Relaxed structures: P63/mmc AuSn(0001) on Pnma MoO3(100)

5 cells of AuSn(0001) on 6 of MoO3(100), with [1-100] along [001]; the film is strained by +3.9% and +2.1% in the plane and −1.7% along its normal. The learned potential PET-MAD placed the film on the substrate, for up to three pairs of terminations. DFT then relaxed up to 6 Å on each side of the interface, with the rest of the substrate held and the rest of the film rigid, and the same atoms of each slab alone.

The interface (25 Au, 36 Mo, 108 O and 25 Sn atoms), relaxed in r2SCAN+rVV10:
194
Lattice="0 7.8029 0 -11.0606 -3.9015 0 0 0 48" pbc="T T F"
O -10.141 0.112 7.111
O -6.455 0.112 7.111
O -2.768 0.112 7.111
O -10.141 4.014 7.111
O -6.455 4.014 7.111
O -2.768 4.014 7.111
Mo -10.141 0.282 8.768
Mo -6.454 0.282 8.768
Mo -2.768 0.282 8.768
Mo -10.141 4.184 8.768
Mo -6.454 4.184 8.768
Mo -2.768 4.184 8.768
O -10.143 -1.886 8.984
O -6.456 -1.886 8.984
O -10.143 2.015 8.984
O -6.456 2.015 8.984
O -2.769 2.015 8.984
O -2.769 5.917 8.984
O -8.299 -0.015 9.309
O -4.612 -0.015 9.309
O -0.925 -0.015 9.309
O -8.299 3.886 9.309
O -4.612 3.886 9.309
O -0.925 3.886 9.309
O -10.143 0.001 11.146
O -6.456 0.001 11.146
O -2.77 0.001 11.146
O -10.143 3.903 11.146
O -6.456 3.903 11.146
O -2.77 3.903 11.146
O -8.3 -2.022 11.445
O -8.3 1.88 11.445
O -4.614 1.88 11.445
O -0.927 1.88 11.445
O -4.614 5.781 11.445
O -0.927 5.781 11.445
Mo -8.297 -0.292 11.673
Mo -4.61 -0.292 11.673
Mo -0.923 -0.292 11.673
Mo -8.297 3.609 11.673
Mo -4.61 3.609 11.673
Mo -0.923 3.609 11.673
O -8.296 -0.134 13.338
O -4.609 -0.134 13.338
O -0.922 -0.134 13.338
O -8.296 3.767 13.338
O -4.609 3.767 13.338
O -0.922 3.767 13.338
O -10.139 -2.085 13.933
O -6.452 -2.085 13.933
O -10.139 1.817 13.933
O -6.452 1.817 13.933
O -2.765 1.817 13.933
O -2.765 5.718 13.933
Mo -10.139 -2.25 15.599
Mo -6.452 -2.25 15.599
Mo -10.139 1.651 15.599
Mo -6.452 1.651 15.599
Mo -2.765 1.651 15.599
Mo -2.765 5.553 15.599
O -10.139 -0.082 15.821
O -6.452 -0.082 15.821
O -2.765 -0.082 15.821
O -10.139 3.819 15.821
O -6.452 3.819 15.821
O -2.765 3.819 15.821
O -8.296 -1.951 16.129
O -8.296 1.95 16.129
O -4.609 1.95 16.129
O -0.922 1.95 16.129
O -4.609 5.852 16.129
O -0.922 5.852 16.129
O -10.139 -1.95 17.95
O -6.452 -1.95 17.95
O -10.139 1.951 17.95
O -6.452 1.951 17.95
O -2.765 1.951 17.95
O -2.765 5.852 17.95
O -8.296 0.082 18.258
O -4.609 0.082 18.258
O -0.922 0.082 18.258
O -8.296 3.984 18.258
O -4.609 3.984 18.258
O -0.922 3.984 18.258
Mo -8.296 -1.651 18.48
Mo -8.296 2.25 18.48
Mo -4.609 2.25 18.48
Mo -0.922 2.25 18.48
Mo -4.609 6.152 18.48
Mo -0.922 6.152 18.48
O -8.296 -1.817 20.146
O -8.296 2.085 20.146
O -4.609 2.085 20.146
O -0.922 2.085 20.146
O -4.609 5.986 20.146
O -0.922 5.986 20.146
O -10.139 0.134 20.741
O -6.452 0.134 20.741
O -2.765 0.134 20.741
O -10.139 4.035 20.741
O -6.452 4.035 20.741
O -2.765 4.035 20.741
Mo -10.129 0.286 22.403
Mo -6.452 0.287 22.401
Mo -2.772 0.285 22.403
Mo -10.147 4.181 22.405
Mo -6.452 4.176 22.402
Mo -2.756 4.182 22.405
O -10.144 -1.871 22.618
O -6.45 -1.875 22.615
O -10.147 2.039 22.615
O -6.45 2.042 22.615
O -2.752 2.038 22.615
O -2.755 5.933 22.618
O -0.927 0.037 23.009
O -8.299 0.062 22.976
O -4.602 0.061 22.977
O -8.301 3.94 23.012
O -4.601 3.937 23.01
O -0.913 3.937 23.008
O -6.449 -0.023 24.692
O -10.132 -0.01 24.768
O -2.769 -0.007 24.771
O -10.166 3.869 24.762
O -6.449 3.86 24.766
O -2.737 3.87 24.754
O -8.31 -1.981 25.089
O -4.584 5.818 25.083
O -0.929 5.799 25.144
Mo -0.941 -0.245 25.242
O -8.306 1.927 25.2
O -4.588 1.922 25.201
O -0.905 1.897 25.154
Mo -8.298 3.734 25.233
Mo -4.602 3.723 25.229
Mo -0.899 3.656 25.239
Mo -8.266 -0.186 25.271
Mo -4.636 -0.198 25.266
O -8.054 -0.126 26.992
O -4.841 -0.134 26.989
O -1.015 -0.063 26.994
O -0.829 3.855 26.989
O -8.308 3.962 26.977
O -4.59 3.964 26.972
Sn -6.43 0.321 28.668
Sn -10.924 0.374 28.883
Sn -1.935 0.383 28.898
Sn -8.616 4.292 29.031
Sn -4.237 4.29 29.019
Au -10.857 -2.167 29.925
Au -6.421 -2.136 29.902
Au -8.632 1.709 29.876
Au -4.244 1.707 29.878
Au -1.995 5.642 29.918
Sn -8.617 -0.767 31.385
Sn -4.283 -0.771 31.401
Sn -10.938 3.108 31.495
Sn -6.441 3.083 31.476
Sn -1.952 3.121 31.479
Au -10.803 -2.09 32.727
Au -6.474 -2.106 32.719
Au -8.693 1.768 32.704
Au -4.194 1.784 32.704
Au -2.112 5.696 32.727
Sn -10.91 0.436 34.105
Sn -6.485 0.436 34.105
Sn -2.061 0.436 34.105
Sn -8.698 4.337 34.105
Sn -4.273 4.337 34.105
Au -10.91 -2.151 35.477
Au -6.485 -2.151 35.477
Au -8.697 1.751 35.477
Au -4.273 1.751 35.477
Au -2.061 5.652 35.477
Sn -8.692 -0.838 36.906
Sn -4.268 -0.838 36.906
Sn -10.904 3.064 36.906
Sn -6.48 3.064 36.906
Sn -2.056 3.064 36.906
Au -10.901 -2.167 38.217
Au -6.477 -2.167 38.217
Au -8.689 1.735 38.217
Au -4.265 1.735 38.217
Au -2.053 5.636 38.217
Sn -10.911 0.447 39.869
Sn -6.487 0.447 39.869
Sn -2.063 0.447 39.869
Sn -8.699 4.348 39.869
Sn -4.275 4.348 39.869
Au -10.913 -2.123 40.955
Au -6.489 -2.123 40.955
Au -8.701 1.778 40.955
Au -4.277 1.778 40.955
Au -2.065 5.68 40.955

The strained slab of P63/mmc AuSn(0001) alone (25 Au and 25 Sn atoms), relaxed in r2SCAN+rVV10:
50
Lattice="0 7.8029 0 -11.0606 -3.9015 0 0 0 25.6" pbc="T T F"
Sn -10.784 0.437 6.714
Sn -6.36 0.438 6.714
Sn -1.935 0.438 6.714
Sn -8.572 4.339 6.714
Sn -4.148 4.339 6.714
Au -10.791 -2.16 7.811
Au -6.367 -2.16 7.811
Au -8.579 1.741 7.811
Au -4.155 1.741 7.811
Au -1.943 5.643 7.811
Sn -8.597 -0.854 9.224
Sn -4.173 -0.854 9.224
Sn -10.809 3.047 9.224
Sn -6.385 3.047 9.224
Sn -1.961 3.047 9.224
Au -10.833 -2.207 10.62
Au -6.409 -2.207 10.62
Au -8.621 1.695 10.62
Au -4.197 1.695 10.62
Au -1.985 5.596 10.62
Sn -10.862 0.371 11.984
Sn -6.438 0.371 11.984
Sn -2.014 0.371 11.984
Sn -8.65 4.272 11.984
Sn -4.226 4.272 11.984
Au -10.862 -2.216 13.357
Au -6.438 -2.216 13.357
Au -8.65 1.686 13.357
Au -4.226 1.686 13.357
Au -2.014 5.587 13.357
Sn -8.645 -0.902 14.786
Sn -4.221 -0.902 14.786
Sn -10.857 2.999 14.786
Sn -6.433 2.999 14.786
Sn -2.008 2.999 14.786
Au -10.854 -2.232 16.097
Au -6.43 -2.232 16.097
Au -8.642 1.67 16.097
Au -4.218 1.67 16.097
Au -2.005 5.571 16.097
Sn -10.864 0.382 17.748
Sn -6.439 0.382 17.748
Sn -2.015 0.382 17.748
Sn -8.652 4.283 17.748
Sn -4.227 4.283 17.748
Au -10.866 -2.188 18.834
Au -6.441 -2.188 18.834
Au -8.653 1.714 18.834
Au -4.229 1.714 18.834
Au -2.017 5.615 18.834

The interface (25 Au, 36 Mo, 108 O and 25 Sn atoms), relaxed in r2SCAN+rVV10:
194
Lattice="0 7.8029 0 -11.0606 -3.9015 0 0 0 48" pbc="T T F"
O -10.141 0.112 7.093
O -6.455 0.112 7.093
O -2.768 0.112 7.093
O -10.141 4.014 7.093
O -6.455 4.014 7.093
O -2.768 4.014 7.093
Mo -10.141 0.282 8.75
Mo -6.454 0.282 8.75
Mo -2.768 0.282 8.75
Mo -10.141 4.184 8.75
Mo -6.454 4.184 8.75
Mo -2.768 4.184 8.75
O -10.143 -1.886 8.966
O -6.456 -1.886 8.966
O -10.143 2.015 8.966
O -6.456 2.015 8.966
O -2.769 2.015 8.966
O -2.769 5.917 8.966
O -8.299 -0.015 9.291
O -4.612 -0.015 9.291
O -0.925 -0.015 9.291
O -8.299 3.886 9.291
O -4.612 3.886 9.291
O -0.925 3.886 9.291
O -10.143 0.001 11.128
O -6.456 0.001 11.128
O -2.77 0.001 11.128
O -10.143 3.903 11.128
O -6.456 3.903 11.128
O -2.77 3.903 11.128
O -8.3 -2.022 11.427
O -8.3 1.88 11.427
O -4.614 1.88 11.427
O -0.927 1.88 11.427
O -4.614 5.781 11.427
O -0.927 5.781 11.427
Mo -8.297 -0.292 11.655
Mo -4.61 -0.292 11.655
Mo -0.923 -0.292 11.655
Mo -8.297 3.609 11.655
Mo -4.61 3.609 11.655
Mo -0.923 3.609 11.655
O -8.296 -0.134 13.32
O -4.609 -0.134 13.32
O -0.922 -0.134 13.32
O -8.296 3.767 13.32
O -4.609 3.767 13.32
O -0.922 3.767 13.32
O -10.139 -2.085 13.915
O -6.452 -2.085 13.915
O -10.139 1.817 13.915
O -6.452 1.817 13.915
O -2.765 1.817 13.915
O -2.765 5.718 13.915
Mo -10.139 -2.25 15.581
Mo -6.452 -2.25 15.581
Mo -10.139 1.651 15.581
Mo -6.452 1.651 15.581
Mo -2.765 1.651 15.581
Mo -2.765 5.553 15.581
O -10.139 -0.082 15.803
O -6.452 -0.082 15.803
O -2.765 -0.082 15.803
O -10.139 3.819 15.803
O -6.452 3.819 15.803
O -2.765 3.819 15.803
O -8.296 -1.951 16.111
O -8.296 1.95 16.111
O -4.609 1.95 16.111
O -0.922 1.95 16.111
O -4.609 5.852 16.111
O -0.922 5.852 16.111
O -10.139 -1.95 17.932
O -6.452 -1.95 17.932
O -10.139 1.951 17.932
O -6.452 1.951 17.932
O -2.765 1.951 17.932
O -2.765 5.852 17.932
O -8.296 0.082 18.24
O -4.609 0.082 18.24
O -0.922 0.082 18.24
O -8.296 3.984 18.24
O -4.609 3.984 18.24
O -0.922 3.984 18.24
Mo -8.296 -1.651 18.462
Mo -8.296 2.25 18.462
Mo -4.609 2.25 18.462
Mo -0.922 2.25 18.462
Mo -4.609 6.152 18.462
Mo -0.922 6.152 18.462
O -8.296 -1.817 20.128
O -8.296 2.085 20.128
O -4.609 2.085 20.128
O -0.922 2.085 20.128
O -4.609 5.986 20.128
O -0.922 5.986 20.128
O -10.139 0.134 20.723
O -6.452 0.134 20.723
O -2.765 0.134 20.723
O -10.139 4.035 20.723
O -6.452 4.035 20.723
O -2.765 4.035 20.723
Mo -10.139 0.299 22.385
Mo -6.468 0.303 22.385
Mo -2.776 0.3 22.384
Mo -10.146 4.2 22.385
Mo -6.449 4.201 22.385
Mo -2.752 4.2 22.386
O -10.15 -1.868 22.603
O -6.441 -1.867 22.599
O -10.136 2.037 22.602
O -6.469 2.04 22.595
O -2.756 2.036 22.599
O -2.775 5.936 22.601
O -8.304 0.017 22.927
O -4.616 0.046 22.929
O -0.928 0.015 22.948
O -8.298 3.936 22.948
O -0.92 3.934 22.932
O -4.605 3.902 22.95
O -6.458 -0.015 24.722
O -2.778 -0.023 24.731
O -10.145 3.871 24.72
O -6.449 3.868 24.706
O -2.766 3.87 24.734
O -10.144 -0.025 24.766
O -4.616 5.794 24.996
O -8.291 -1.995 25.103
O -8.299 1.91 25.112
O -0.929 1.899 25.102
O -0.941 5.802 25.119
Mo -4.629 -0.26 25.245
Mo -0.929 -0.223 25.238
O -4.604 1.898 25.174
Mo -8.297 3.692 25.233
Mo -4.605 3.67 25.225
Mo -8.301 -0.215 25.307
Mo -0.917 3.673 25.309
O -4.682 -0.201 26.943
O -0.914 -0.059 26.946
O -8.291 3.851 26.944
O -4.622 3.944 26.921
O -8.285 -0.087 26.987
O -0.921 3.796 26.993
Au -3.715 1.26 28.853
Au -1.353 -0.438 29.094
Au -8.068 3.528 29.087
Au -4.074 4.03 29.062
Sn -10.275 1.978 29.901
Sn -1.47 2.33 29.939
Sn -4.251 -1.2 30.001
Sn -6.111 1.971 30.005
Sn -8.392 -1.661 30.124
Au -1.917 5.015 30.618
Au -10.47 -0.365 31.386
Au -6.424 -0.297 31.517
Au -2.134 0.056 31.627
Au -4.49 3.486 31.65
Au -8.834 3.677 31.646
Sn -10.893 -2.756 32.933
Sn -6.524 5.013 32.928
Sn -8.631 1.041 32.989
Sn -4.295 1.054 33.03
Sn -1.971 4.927 33.292
Au -10.819 -0.301 34.346
Au -6.395 -0.301 34.346
Au -1.971 -0.301 34.346
Au -8.607 3.6 34.346
Au -4.183 3.6 34.346
Sn -8.607 -1.616 35.718
Sn -10.819 2.285 35.718
Sn -6.395 2.285 35.718
Sn -1.971 2.285 35.718
Sn -4.183 6.187 35.718
Au -10.825 -0.294 37.1
Au -6.401 -0.294 37.1
Au -1.976 -0.294 37.1
Au -8.613 3.608 37.1
Au -4.189 3.608 37.1
Sn -10.827 -2.878 38.477
Sn -8.614 1.024 38.477
Sn -4.19 1.024 38.477
Sn -6.402 4.925 38.477
Sn -1.978 4.925 38.477
Au -10.827 -0.298 39.927
Au -6.403 -0.298 39.927
Au -1.978 -0.298 39.927
Au -8.615 3.604 39.927
Au -4.191 3.604 39.927
Sn -8.616 -1.618 40.938
Sn -10.828 2.283 40.938
Sn -6.404 2.283 40.938
Sn -1.98 2.283 40.938
Sn -4.192 6.184 40.938

The strained slab of P63/mmc AuSn(0001) alone (25 Au and 25 Sn atoms), relaxed in r2SCAN+rVV10:
50
Lattice="0 7.8029 0 -11.0606 -3.9015 0 0 0 25.6" pbc="T T F"
Sn -8.539 0.992 7.067
Sn -6.236 4.939 7.121
Sn -1.831 4.914 7.08
Sn -4.102 1.06 7.178
Sn -10.704 -2.79 7.275
Au -10.71 2.346 7.931
Au -6.38 2.342 7.941
Au -4.013 6.247 7.959
Au -8.411 -1.535 8.076
Au -1.927 2.391 8.11
Au -1.83 -0.262 9.112
Au -10.698 -0.213 9.115
Au -6.188 -0.203 9.125
Au -8.552 3.652 9.116
Au -4.221 3.695 9.117
Sn -8.515 1.083 10.535
Sn -6.351 5.003 10.546
Sn -1.902 4.976 10.54
Sn -10.745 -2.814 10.587
Sn -4.072 1.099 10.559
Au -10.749 -0.261 11.896
Au -6.324 -0.261 11.896
Au -1.9 -0.261 11.896
Au -8.537 3.64 11.896
Au -4.112 3.64 11.896
Sn -8.537 -1.576 13.268
Sn -10.749 2.325 13.268
Sn -6.325 2.325 13.268
Sn -1.901 2.325 13.268
Sn -4.113 6.227 13.268
Au -10.755 -0.253 14.65
Au -6.33 -0.253 14.65
Au -1.906 -0.253 14.65
Au -8.543 3.648 14.65
Au -4.118 3.648 14.65
Sn -10.756 -2.837 16.026
Sn -8.544 1.064 16.026
Sn -4.12 1.064 16.026
Sn -6.332 4.966 16.026
Sn -1.908 4.966 16.026
Au -10.757 -0.257 17.477
Au -6.332 -0.257 17.477
Au -1.908 -0.257 17.477
Au -8.544 3.644 17.477
Au -4.12 3.644 17.477
Sn -8.546 -1.578 18.488
Sn -10.758 2.323 18.488
Sn -6.333 2.323 18.488
Sn -1.909 2.323 18.488
Sn -4.121 6.225 18.488
